Relaxed structures from a DFT study of F on O's site in amorphous In-Ga-Zn oxide (In:Ga:Zn = 3:2:1)

They can include metastable forms and reference structures, such as a clean host or a free molecule. Learned potentials proposed many of the starting structures, and made any amorphous part.

A periodic cell (FGa24In36O101Zn12, charge +1), relaxed in r2SCAN:
174
Lattice="13.0278 0 0 0 13.0278 0 0 0 13.0278" pbc="T T T"
F 11.891 1.372 0.013
Ga 2.77 5.628 0.14
O 7.603 5.904 0.147
In 3.745 0.853 0.331
O 8.977 1.009 0.329
O 7.062 2.88 0.341
O 8.544 10.178 0.251
In 6.264 11.023 0.265
O 9.779 7.914 0.647
O 4.463 6.108 0.747
O 3.993 3.022 0.871
In 12.809 5.138 0.885
Ga 10.379 9.775 0.86
O 10.986 11.522 1.043
O 5.764 12.923 1.131
Ga 2.833 10.584 1.2
In 7.674 8.265 1.299
O 1.108 9.974 1.294
In 10.405 2.42 1.409
O 1.802 4.827 1.415
Zn 7.531 4.481 1.563
O 0.491 12.715 1.704
In 7.426 1.202 1.803
O 3.533 8.711 1.887
O 11.701 3.866 1.959
O 9.301 5.534 2.149
Ga 2.688 3.306 2.155
O 6.534 10.172 2.193
O 3.188 0.782 2.331
O 1.082 2.459 2.337
O 12.389 6.608 2.374
In 12.653 10.958 2.446
O 8.631 2.881 2.502
Ga 4.923 6.086 2.556
In 10.43 7.307 2.645
O 11.145 9.435 2.626
O 3.859 11.137 2.633
Ga 1.423 0.748 2.837
O 6.165 4.793 2.94
O 5.909 7.651 2.909
Ga 4.967 9.448 2.89
O 11.25 1.377 2.995
O 8.472 12.858 3.121
O 8.589 8.29 3.187
In 4.881 12.936 3.21
O 6.2 1.573 3.519
Zn 2.728 7.859 3.514
In 12.548 2.966 3.666
O 3.536 6.121 3.727
Ga 10.156 0.18 3.839
O 3.488 3.232 3.815
In 9.163 4.355 3.9
Zn 7.599 11.252 3.877
O 11.359 11.808 4.136
O 1.026 10.949 4.224
In 5.561 3.38 4.418
In 12.797 6.37 4.411
O 0.699 4.505 4.521
In 7.232 7.459 4.537
O 4.039 9.241 4.499
Zn 2.928 11.062 4.462
O 0.708 0.947 4.564
O 1.166 7.885 4.553
O 11.059 4.184 4.668
O 5.918 11.786 4.697
O 11.033 7.636 4.782
In 10.678 9.765 4.81
Zn 7.781 1.408 4.946
O 3.585 12.891 5.01
In 2.66 4.694 5.093
O 7.607 3.601 5.206
O 8.693 6.1 5.208
O 8.88 10.692 5.22
O 9.621 1.063 5.369
In 12.889 12.171 5.532
In 2.204 1.17 6.037
O 6.815 8.894 6.048
In 1.101 9.264 6.025
O 4.488 4.008 6.183
O 12.291 10.26 6.239
Ga 5.208 12.88 6.167
O 6.402 1.225 6.282
Ga 11.438 4.327 6.448
O 6.317 6.255 6.378
In 4.795 9.598 6.379
Ga 7.766 4.997 6.504
O 12.331 5.977 6.623
In 10.163 6.971 6.64
O 2.776 10.344 6.646
O 2.49 6.064 6.659
Zn 10.545 1.422 6.995
O 12.09 2.72 6.979
O 1.87 2.94 7.117
Zn 4.439 5.926 7.08
O 1.06 12.758 7.147
O 9.847 4.862 7.226
O 10.125 9.015 7.173
In 8.345 10.235 7.177
O 3.839 0.791 7.388
O 5.155 11.417 7.391
Ga 6.738 7.738 7.631
Ga 0.984 6.337 7.678
Zn 7.202 1.976 7.839
O 4.806 7.888 7.789
O 0.534 8.197 7.779
In 3.868 2.971 7.942
O 8.422 6.981 7.999
Zn 11.792 9.494 8.041
O 7.434 4.08 8.053
In 3.09 11.902 8.102
O 11.224 12.975 8.113
O 9.074 1.805 8.291
Ga 0.34 3.112 8.282
O 7.935 11.891 8.44
O 7.077 9.304 8.659
O 0.68 4.894 8.892
O 4.367 4.95 8.889
O 5.661 2.296 9.042
In 9.325 3.854 9.117
In 0.017 12.738 9.076
In 9.501 12.943 9.32
O 2.429 7.13 9.358
Ga 3.989 8.207 9.422
O 12.362 10.644 9.428
In 6.101 11.081 9.358
O 11.335 3.748 9.518
O 4.037 9.987 9.604
O 0.242 1.871 9.734
O 1.885 12.132 9.737
O 3.118 2.295 9.812
In 6.275 4.303 9.772
Ga 8.611 7.06 9.85
Zn 0.906 8.353 9.797
O 12.228 7.495 10.08
O 4.586 12.455 10.053
Ga 4.604 1.242 10.152
Ga 3.386 5.752 10.238
O 6.933 6.39 10.201
In 12.139 5.467 10.437
O 9.735 5.743 10.518
O 7.928 3.209 10.597
O 9.224 8.527 10.787
O 9.757 11.474 10.916
O 10.022 1.18 10.986
O 4.459 7.194 10.963
In 1.695 2.903 11.149
In 3.039 11.081 11.119
In 11.607 2.507 11.163
Ga 12.664 10.526 11.216
O 1.322 9.647 11.253
O 6.87 10.893 11.305
Ga 8.562 10.14 11.38
O 2.641 4.763 11.54
Zn 10.983 7.941 11.541
O 5.428 4.714 11.642
O 12.654 12.33 11.685
O 13.001 3.943 11.843
O 5.033 1.61 11.893
Ga 6.275 6.437 11.949
Ga 8.54 2.404 12.088
O 11.64 6.187 12.486
O 11.864 9.404 12.499
In 10.454 12.682 12.489
O 1.809 1.485 12.608
O 9.996 3.505 12.591
Ga 5.37 3.258 12.72
In 9.636 5.639 12.839
O 2.099 7.306 12.768
O 6.236 8.149 12.81
O 4.21 10.246 12.804
In 4.104 8.135 12.939
Ga 0.812 13.015 12.944
Zn 0.743 8.623 13.019
O 2.514 12.071 12.951

A periodic cell (FGa24In36O101Zn12, charge +1), relaxed in HSE06:
174
Lattice="13.0278 0 0 0 13.0278 0 0 0 13.0278" pbc="T T T"
F 11.879 1.373 0.015
Ga 2.763 5.641 0.115
O 7.629 5.743 0.073
O 8.617 10.197 0.242
In 6.171 11.092 0.209
In 3.708 0.878 0.335
O 7.045 2.828 0.343
O 8.99 1.015 0.363
O 9.761 7.909 0.658
O 3.963 3.034 0.84
O 4.444 6.1 0.758
Ga 10.421 9.763 0.833
In 12.79 5.175 0.888
O 11.04 11.508 1.02
O 5.767 12.951 1.141
Ga 2.837 10.582 1.177
In 7.683 8.41 1.296
O 1.11 9.995 1.269
In 10.399 2.44 1.409
O 1.773 4.847 1.377
Zn 7.529 4.461 1.563
O 0.516 12.726 1.707
In 7.439 1.202 1.828
O 11.702 3.88 1.929
O 3.519 8.713 1.866
O 6.443 10.102 1.997
Ga 2.674 3.345 2.126
O 9.282 5.548 2.177
O 3.192 0.786 2.331
O 1.089 2.48 2.36
O 12.348 6.611 2.394
In 12.667 10.971 2.428
O 8.634 2.89 2.514
Ga 4.923 6.099 2.559
In 10.393 7.318 2.643
O 11.165 9.446 2.622
O 3.863 11.147 2.604
Ga 1.43 0.77 2.841
O 6.147 4.788 2.922
Ga 4.957 9.442 2.855
O 11.275 1.427 2.997
O 5.893 7.656 2.954
O 8.581 8.335 3.187
In 4.883 12.941 3.199
O 8.522 12.897 3.164
O 6.197 1.578 3.533
Zn 2.73 7.87 3.513
In 12.545 3.027 3.639
O 3.527 6.132 3.719
O 3.488 3.284 3.77
Ga 10.206 0.246 3.865
In 9.15 4.382 3.905
O 11.369 11.833 4.135
O 1.032 10.926 4.206
Zn 7.715 11.478 4.205
In 5.538 3.397 4.385
In 12.779 6.404 4.414
Zn 2.937 11.066 4.436
O 0.685 4.541 4.514
In 7.244 7.495 4.531
O 4.049 9.275 4.483
O 0.744 0.912 4.57
O 1.169 7.885 4.565
O 11.037 4.184 4.667
O 5.919 11.795 4.685
O 10.998 7.653 4.786
In 10.71 9.774 4.774
Zn 7.804 1.515 4.987
O 3.603 12.889 5.006
In 2.652 4.708 5.062
O 7.586 3.624 5.197
O 8.664 6.116 5.219
O 9.643 1.101 5.389
O 8.965 10.672 5.376
In 12.918 12.14 5.507
In 1.113 9.258 6.029
In 2.201 1.132 6.055
O 6.819 8.889 6.055
O 4.461 3.97 6.161
O 12.294 10.235 6.215
Ga 5.206 12.878 6.172
O 6.453 1.162 6.316
Ga 11.427 4.339 6.441
O 6.288 6.241 6.384
In 4.801 9.592 6.366
Ga 7.741 5.01 6.515
O 12.313 5.991 6.598
In 10.145 6.965 6.643
O 2.78 10.332 6.641
O 2.473 6.028 6.654
Zn 10.55 1.429 7.037
O 12.078 2.744 6.99
O 1.869 2.894 7.125
Zn 4.419 5.905 7.08
O 1.045 12.729 7.135
O 9.842 4.873 7.227
O 10.158 8.943 7.302
In 8.421 10.155 7.307
O 3.837 0.768 7.387
O 5.159 11.401 7.381
Ga 6.709 7.723 7.614
Ga 0.964 6.322 7.658
O 4.787 7.894 7.771
O 0.557 8.187 7.774
Zn 7.192 1.958 7.878
In 3.855 2.962 7.941
O 8.386 6.97 7.99
O 7.436 4.068 8.054
Zn 11.852 9.457 8.053
In 3.108 11.873 8.096
O 11.223 12.998 8.165
O 9.065 1.79 8.323
Ga 0.344 3.099 8.273
O 7.971 11.829 8.507
O 7.045 9.272 8.676
O 0.637 4.888 8.858
O 4.369 4.929 8.885
O 5.638 2.292 9.049
In 9.309 3.851 9.119
In 0.027 12.732 9.069
O 2.452 7.115 9.352
Ga 3.999 8.204 9.417
O 12.36 10.661 9.424
In 6.1 11.064 9.36
In 9.508 12.944 9.351
O 11.295 3.74 9.544
O 4.031 9.983 9.598
O 0.234 1.871 9.727
O 1.896 12.127 9.709
O 3.104 2.289 9.809
In 6.274 4.287 9.77
Ga 8.591 7.064 9.839
Zn 0.936 8.307 9.817
O 4.597 12.443 10.047
Ga 4.582 1.229 10.149
O 12.256 7.46 10.076
Ga 3.413 5.749 10.24
O 6.936 6.351 10.201
In 12.126 5.446 10.43
O 9.744 5.777 10.508
O 7.924 3.203 10.601
O 9.208 8.54 10.764
O 4.471 7.194 10.95
O 9.76 11.492 10.94
O 10.008 1.182 11.018
In 1.685 2.904 11.144
In 3.019 11.073 11.099
In 11.6 2.497 11.162
O 1.312 9.656 11.233
Ga 12.656 10.533 11.206
O 6.868 10.88 11.314
Ga 8.574 10.152 11.393
O 2.623 4.77 11.521
Zn 10.976 7.933 11.486
O 5.406 4.685 11.63
O 12.664 12.326 11.689
O 12.989 3.936 11.814
O 4.998 1.587 11.893
Ga 6.31 6.375 11.954
Ga 8.539 2.407 12.1
O 11.632 6.179 12.482
O 11.86 9.384 12.466
In 10.445 12.685 12.513
O 1.788 1.488 12.599
O 9.989 3.505 12.6
Ga 5.368 3.232 12.71
O 2.128 7.326 12.744
In 9.641 5.64 12.822
O 6.27 8.05 12.825
O 4.18 10.223 12.761
In 4.149 8.116 12.936
O 2.53 12.081 12.932
Ga 0.815 13.008 12.943
Zn 0.769 8.641 12.993

A periodic cell (FGa24In36O101Zn12, charge -1), relaxed in r2SCAN:
174
Lattice="13.0278 0 0 0 13.0278 0 0 0 13.0278" pbc="T T T"
O 8.654 0.829 0.012
F 11.82 1.387 0.037
O 7.548 6.055 0.052
Ga 2.679 5.615 0.159
O 8.514 10.117 0.227
In 3.776 0.848 0.339
In 6.268 10.996 0.254
O 7.041 2.994 0.388
O 9.843 7.889 0.638
O 4.391 6.095 0.76
Ga 10.369 9.801 0.824
O 3.978 3.029 0.885
Zn 0.716 8.114 1.006
In 12.625 4.94 1.065
O 10.915 11.587 1.06
O 5.715 12.922 1.112
In 7.708 8.163 1.175
Ga 2.78 10.593 1.188
O 1.049 9.967 1.318
O 1.733 4.75 1.405
In 10.721 2.915 1.468
Zn 7.515 4.559 1.544
O 0.516 12.715 1.707
In 7.52 1.212 1.754
O 9.287 5.321 1.842
O 3.475 8.727 1.924
O 12.723 6.887 2.043
Ga 2.645 3.27 2.163
O 6.516 10.198 2.207
O 3.149 0.867 2.347
O 0.975 2.504 2.445
In 12.597 11.013 2.439
O 8.847 2.762 2.505
Ga 4.871 6.096 2.554
In 10.482 7.227 2.599
O 11.134 9.438 2.589
O 3.803 11.176 2.625
Ga 1.382 0.773 2.849
O 11.336 1.442 2.888
O 6.146 4.826 2.918
O 5.831 7.667 2.932
Ga 4.95 9.471 2.875
O 8.538 12.765 2.915
O 8.569 8.091 3.07
In 4.883 12.971 3.178
O 6.254 1.603 3.463
O 11.133 5.48 3.594
Zn 2.791 7.867 3.642
Ga 10.152 0.259 3.668
O 3.478 3.23 3.816
O 3.507 6.097 3.762
Zn 7.607 11.288 3.805
In 9.335 4.379 3.877
In 12.565 2.813 3.997
O 11.361 11.881 4.099
O 0.973 10.993 4.301
In 5.578 3.398 4.391
In 12.79 6.438 4.355
In 7.215 7.439 4.504
O 4.029 9.296 4.501
Zn 2.883 11.09 4.451
O 0.688 0.958 4.616
O 0.641 4.504 4.57
O 1.156 7.932 4.562
O 5.949 11.858 4.66
In 10.681 9.86 4.755
Zn 7.812 1.521 4.94
O 11.104 7.845 4.855
O 10.802 3.332 5.02
O 3.594 12.904 4.995
O 7.648 3.637 5.139
In 2.625 4.646 5.122
O 8.716 6.123 5.189
O 8.818 10.6 5.157
O 9.542 0.826 5.317
In 12.791 12.222 5.633
O 6.777 8.874 6.019
In 1.025 9.32 6.044
In 2.237 1.14 6.061
Ga 5.242 12.898 6.143
O 4.504 4.009 6.163
O 6.387 1.294 6.251
O 12.224 10.319 6.3
O 6.316 6.236 6.351
In 4.774 9.591 6.397
Ga 11.434 4.291 6.46
Ga 7.821 5.011 6.48
O 12.311 5.951 6.592
O 2.48 6.064 6.645
In 10.2 7.027 6.603
O 2.762 10.326 6.675
Zn 10.551 1.477 6.828
O 12.181 2.714 7.047
O 1.934 2.95 7.086
Zn 4.438 5.917 7.055
In 8.33 10.219 7.142
O 9.859 4.906 7.221
O 1.104 12.747 7.163
O 10.087 9.027 7.318
O 3.879 0.782 7.389
O 5.174 11.427 7.362
Ga 6.722 7.722 7.607
Ga 0.961 6.351 7.653
Zn 7.24 1.98 7.821
O 4.788 7.872 7.781
O 0.509 8.198 7.78
In 3.925 2.959 7.925
O 8.407 6.975 7.945
O 11.3 12.957 7.92
O 7.453 4.077 8.023
Zn 11.741 9.561 8.12
In 3.113 11.893 8.112
O 9.13 1.811 8.205
Ga 0.417 3.118 8.302
O 7.951 11.904 8.376
O 7.054 9.306 8.623
O 0.736 4.904 8.885
O 4.375 4.948 8.875
O 5.697 2.294 9.029
In 9.353 3.849 9.1
In 0.026 12.739 9.096
In 9.591 12.907 9.204
In 6.13 11.097 9.344
O 2.427 7.131 9.353
Ga 3.965 8.226 9.41
O 11.361 3.769 9.517
O 12.359 10.698 9.489
O 4.053 10.009 9.57
O 0.302 1.855 9.72
O 1.94 12.224 9.748
O 3.162 2.31 9.808
In 6.301 4.317 9.751
Ga 8.596 7.068 9.794
Zn 0.895 8.338 9.853
O 6.875 6.446 10.11
O 12.22 7.468 10.091
O 4.639 12.47 10.067
Ga 4.647 1.254 10.162
Ga 3.381 5.744 10.22
O 9.636 5.686 10.448
In 12.208 5.443 10.464
O 7.922 3.17 10.56
O 10.208 1.069 10.837
O 9.208 8.471 10.805
O 9.701 11.472 10.859
O 4.424 7.211 10.966
In 11.627 2.481 11.138
In 3.024 11.072 11.113
In 1.73 2.881 11.153
O 1.386 9.682 11.169
Ga 8.572 10.115 11.349
Ga 12.736 10.492 11.299
O 6.854 10.831 11.288
O 2.637 4.774 11.537
O 5.433 4.747 11.61
Zn 11.035 7.909 11.622
O 12.691 12.329 11.702
O 0.003 3.882 11.805
O 5.045 1.669 11.9
Ga 6.203 6.536 11.856
Ga 8.434 2.404 12.107
O 11.685 9.514 12.449
O 9.954 3.427 12.516
O 11.593 6.082 12.454
In 10.391 12.701 12.454
O 1.82 1.518 12.67
Ga 5.339 3.326 12.738
In 9.565 5.594 12.685
O 6.14 8.217 12.806
O 4.168 10.246 12.816
Ga 0.814 0.011 12.941
O 2.041 7.314 12.857
In 4.013 8.136 12.963
O 2.508 12.09 12.958

A periodic cell (FGa24In36O101Zn12, charge -1), relaxed in HSE06:
174
Lattice="13.0278 0 0 0 13.0278 0 0 0 13.0278" pbc="T T T"
O 8.607 0.822 0.021
F 11.781 1.375 0.038
Ga 2.617 5.648 0.14
O 8.562 10.216 0.224
In 6.193 11.114 0.191
In 3.735 0.886 0.346
O 6.968 2.948 0.394
O 9.769 7.966 0.703
O 3.91 3.054 0.844
O 4.333 6.075 0.784
Ga 10.393 9.838 0.82
Zn 0.774 8.175 0.932
O 10.96 11.611 1.046
O 5.713 12.962 1.114
In 12.522 5.079 1.242
Ga 2.81 10.597 1.157
In 7.682 8.424 1.275
O 1.073 10.023 1.291
In 10.811 2.874 1.426
O 1.664 4.817 1.403
Zn 7.417 4.588 1.489
O 0.539 12.742 1.692
In 7.547 1.248 1.786
O 9.082 5.501 1.923
O 3.462 8.711 1.911
O 12.792 7.019 2.041
O 6.412 10.092 1.97
Ga 2.609 3.364 2.133
O 3.173 0.833 2.35
O 0.992 2.528 2.444
O 8.917 2.791 2.435
In 12.627 11.043 2.423
Ga 4.843 6.113 2.565
In 10.397 7.345 2.637
O 11.144 9.503 2.613
O 3.839 11.166 2.598
Ga 1.407 0.802 2.83
Ga 4.935 9.456 2.845
O 11.408 1.471 2.905
O 6.077 4.81 2.89
O 5.824 7.659 2.987
O 8.598 12.836 2.989
O 8.545 8.271 3.168
In 4.906 12.965 3.163
O 11.173 5.567 3.387
O 6.255 1.612 3.469
Zn 2.77 7.893 3.644
Ga 10.226 0.334 3.706
O 3.461 3.288 3.77
In 9.344 4.448 3.772
O 3.494 6.132 3.784
In 12.614 2.829 4.02
O 11.39 11.912 4.12
O 1.006 11.002 4.242
Zn 7.792 11.605 4.224
In 12.762 6.488 4.323
In 5.546 3.409 4.354
Zn 2.909 11.087 4.421
O 0.639 4.559 4.533
In 7.222 7.455 4.53
O 4.048 9.324 4.497
O 0.734 0.967 4.605
O 1.158 7.931 4.612
O 5.972 11.867 4.652
O 11.06 7.858 4.844
In 10.732 9.887 4.77
O 10.832 3.477 4.901
Zn 7.854 1.642 4.98
O 3.626 12.895 4.992
O 7.636 3.667 5.078
In 2.615 4.676 5.097
O 8.728 6.127 5.166
O 9.588 0.911 5.333
O 8.948 10.663 5.381
In 12.876 12.177 5.582
In 2.249 1.113 6.067
O 4.475 3.978 6.142
O 6.803 8.868 6.054
In 1.074 9.277 6.111
Ga 5.247 12.894 6.146
O 6.446 1.233 6.266
O 12.286 10.291 6.289
Ga 11.385 4.291 6.437
O 6.331 6.214 6.356
In 4.802 9.578 6.391
Ga 7.836 4.987 6.455
O 12.253 5.957 6.546
In 10.191 7.016 6.599
O 2.456 6.028 6.663
O 2.784 10.305 6.685
Zn 10.558 1.418 6.919
O 12.147 2.71 6.977
O 1.91 2.907 7.081
Zn 4.43 5.895 7.057
O 1.102 12.726 7.143
O 9.818 4.882 7.205
In 8.424 10.12 7.304
O 3.882 0.767 7.383
O 10.166 8.952 7.419
O 5.181 11.411 7.352
Ga 0.91 6.307 7.63
Ga 6.718 7.687 7.616
O 4.788 7.861 7.765
O 0.521 8.15 7.812
Zn 7.22 1.937 7.861
In 3.89 2.96 7.923
O 8.421 6.989 7.935
O 7.448 4.04 7.997
O 11.283 12.944 8.004
Zn 11.859 9.465 8.149
In 3.141 11.873 8.105
O 9.104 1.763 8.251
Ga 0.372 3.087 8.266
O 7.968 11.832 8.445
O 7.037 9.258 8.666
O 0.633 4.879 8.827
O 4.382 4.924 8.86
O 5.658 2.278 9.023
In 9.32 3.818 9.097
In 0.036 12.702 9.09
In 6.121 11.068 9.347
In 9.583 12.873 9.252
O 2.486 7.09 9.405
Ga 3.991 8.201 9.41
O 11.314 3.704 9.476
O 12.347 10.697 9.494
O 4.062 9.985 9.572
O 0.285 1.82 9.67
In 6.3 4.278 9.724
O 1.951 12.183 9.713
O 3.134 2.309 9.799
Ga 8.62 7.035 9.784
O 6.896 6.389 10.046
Zn 0.967 8.185 10.02
O 4.643 12.455 10.047
Ga 4.607 1.239 10.153
O 12.256 7.408 10.156
Ga 3.478 5.708 10.278
O 9.688 5.667 10.407
In 12.112 5.389 10.465
O 7.899 3.145 10.563
O 9.189 8.441 10.823
O 10.184 1.037 10.869
O 9.694 11.451 10.884
O 4.497 7.21 10.965
In 11.615 2.423 11.087
In 1.694 2.887 11.131
In 3.004 11.038 11.094
O 1.368 9.682 11.183
Ga 12.721 10.489 11.29
O 6.838 10.791 11.292
Ga 8.568 10.093 11.37
O 5.323 4.718 11.531
O 2.574 4.787 11.53
Zn 11.021 7.89 11.637
O 12.973 3.842 11.712
O 12.714 12.32 11.688
Ga 6.252 6.471 11.8
O 4.991 1.654 11.89
Ga 8.392 2.423 12.143
O 11.686 9.499 12.449
O 9.932 3.406 12.531
O 11.53 6.075 12.505
In 10.329 12.694 12.476
O 1.796 1.51 12.629
Ga 5.292 3.321 12.704
In 9.551 5.547 12.726
O 2.093 7.365 12.787
O 6.226 8.046 12.849
O 4.163 10.208 12.776
O 7.543 5.714 12.855
O 2.549 12.098 12.93
Ga 0.833 13.012 12.922
In 4.101 8.103 12.978
